Relaxed surfaces of Pd8Sr2Mg12Rh9Mn4 (R3m)

Miller indices refer to the conventional cell with roughly a = 4.4 Å, c = 103.3 Å. A slab's termination, or an adsorbate's site, needn't be the most stable one. Unless it was free, the lattice is the bulk crystal's, which may come from another functional.

A (0001) slab (12 Mg, 4 Mn, 8 Pd, 9 Rh and 2 Sr atoms, net moment 0.3 μB), relaxed in r2SCAN+rVV10 with the first 27 atoms held:
35
Lattice="4.3576 0 0 -2.1788 3.7738 0 0 0 48.2096" pbc="T T F"
Mg 0 2.516 12.028
Pd 0 0 12.96
Mg 2.179 1.258 13.843
Rh 0 2.516 14.745
Mg 0 0 15.653
Pd 2.179 1.258 16.55
Mg 0 2.516 17.436
Rh 0 0 18.413
Mn 2.179 1.258 19.198
Rh 0 2.516 20.103
Mn 0 0 20.99
Mn 2.179 1.258 21.847
Rh 0 2.516 22.694
Mn 0 0 23.659
Rh 2.179 1.258 24.393
Mg 0 2.516 25.379
Rh 0 0 26.215
Mg 2.179 1.258 27.11
Rh 0 2.516 28.038
Mg 0 0 28.901
Pd 2.179 1.258 29.813
Mg 0 2.516 30.734
Rh 0 0 31.627
Mg 2.179 1.258 32.454
Pd 0 2.516 33.506
Mg 0 0 34.33
Pd 2.179 1.258 35.064
Pd 0 0 7.738
Mg 2.179 1.258 8.4
Pd 0 2.516 9.313
Mg 0 0 10.293
Rh 2.179 1.258 11.149
Sr 0 2.516 36.971
Pd 0 0 38.791
Sr 2.179 1.258 40.359
